Relaxed structures: PtSeS on Mo0.5W0.5Te2

In the stack, the two sheets are strained by up to about 3% to share a cell.

The stack (Mo6Pt13S13Se13Te24W6), relaxed in r2SCAN+rVV10:
75
Lattice="12.6434 0 0 -6.3216 10.9495 0 0 0 23.7681" pbc="T T F"
Te 2.108 -0.001 7.036
Te 8.428 0.001 7.041
Te -1.054 1.826 7.04
Te 5.269 1.824 7.038
Te 8.43 3.649 7.037
Te 2.107 3.651 7.041
Te -1.053 5.474 7.038
Te 5.267 5.476 7.041
Te -4.214 7.3 7.04
Te 2.108 7.298 7.038
Te -1.054 9.126 7.041
Te 5.269 9.123 7.036
W 6.319 0.006 8.799
Mo 3.164 1.824 8.796
W 9.477 1.829 8.796
Mo 6.325 3.646 8.797
W -0.004 3.655 8.798
Mo -3.157 5.469 8.798
W 3.159 5.479 8.8
Mo 0.003 7.295 8.8
W 6.32 7.302 8.796
W -3.162 9.131 8.796
Mo 3.162 9.119 8.797
Mo 6.323 10.945 8.795
Te 2.107 0.004 10.549
Te 8.426 -0.001 10.559
Te 5.269 1.829 10.562
Te 11.581 1.824 10.553
Te 8.43 3.647 10.564
Te 2.102 3.653 10.558
Te -1.053 5.474 10.564
Te 5.272 5.472 10.558
Te -4.208 7.301 10.551
Te 2.109 7.296 10.564
Te -1.052 9.131 10.557
Te 5.27 9.116 10.552
S 5.662 0.446 14.133
S 9.065 1.296 14.133
S -0.17 2.139 14.14
S 3.23 2.976 14.135
S 6.63 3.819 14.131
S -2.607 4.663 14.133
S 0.798 5.505 14.131
S 4.196 6.35 14.135
S 7.597 7.188 14.141
S -1.637 8.025 14.138
S 1.767 8.876 14.133
S 5.172 9.722 14.146
S -4.065 10.552 14.147
Pt 0.31 0.171 15.413
Pt 3.716 1.012 15.409
Pt 7.118 1.854 15.406
Pt 10.522 2.697 15.408
Pt 1.284 3.54 15.409
Pt 4.687 4.381 15.408
Pt 8.09 5.222 15.407
Pt -1.149 6.065 15.409
Pt 2.255 6.909 15.408
Pt 5.658 7.751 15.412
Pt -3.58 8.591 15.413
Pt -0.176 9.435 15.409
Pt 3.226 10.279 15.411
Se 11.007 0.733 16.828
Se 1.771 1.575 16.828
Se 5.174 2.417 16.827
Se 8.577 3.258 16.826
Se -0.661 4.1 16.829
Se 2.742 4.945 16.829
Se 6.146 5.785 16.827
Se -3.094 6.624 16.829
Se 0.309 7.468 16.829
Se 3.711 8.312 16.829
Se 7.118 9.154 16.829
Se -2.121 9.996 16.828
Se 1.28 10.839 16.828
